Relaxed structures: Pm-3m MgAu(110) on Fm-3m CoSi2(111)

4 cells of MgAu(110) on 5 of CoSi2(111), with [001] along [1-21]; the film is strained by +2.0% and −0.1% in the plane and −0.2% along its normal. The learned potential PET-MAD placed the film on the substrate, for up to three pairs of terminations. DFT then relaxed up to 6 Å on each side of the interface, with the rest of the substrate held and the rest of the film rigid, and the same atoms of each slab alone.

The strained slab of Pm-3m MgAu(110) alone (20 Au and 20 Mg atoms), relaxed in r2SCAN+rVV10:
40
Lattice="0 6.5009 0 -9.3832 -3.2504 0 0 0 22.4" pbc="T T F"
Mg -8.846 -0.667 6.585
Mg -4.155 -0.667 6.585
Mg -8.846 2.584 6.585
Mg -4.155 2.584 6.585
Au -6.501 0.957 6.718
Au -1.81 0.957 6.718
Au -6.501 4.208 6.718
Au -1.81 4.208 6.718
Au -8.842 -2.293 8.914
Mg -6.496 -0.667 8.913
Au -8.842 0.957 8.914
Au -4.151 0.957 8.914
Mg -6.496 2.583 8.913
Mg -1.805 2.583 8.913
Au -4.151 4.208 8.914
Mg -1.805 5.834 8.913
Mg -8.841 -0.668 11.201
Mg -4.149 -0.668 11.201
Au -6.495 0.957 11.201
Au -1.803 0.957 11.201
Mg -8.841 2.582 11.201
Mg -4.149 2.582 11.201
Au -6.495 4.208 11.201
Au -1.803 4.208 11.201
Au -8.847 -2.294 13.485
Mg -6.499 -0.667 13.488
Au -8.847 0.957 13.485
Au -4.155 0.957 13.485
Mg -6.499 2.583 13.488
Mg -1.808 2.583 13.488
Au -4.155 4.207 13.485
Mg -1.808 5.834 13.488
Au -6.505 0.957 15.683
Au -1.814 0.957 15.683
Au -6.505 4.208 15.683
Au -1.814 4.208 15.683
Mg -8.849 -0.667 15.815
Mg -4.158 -0.667 15.815
Mg -8.849 2.584 15.815
Mg -4.158 2.584 15.815
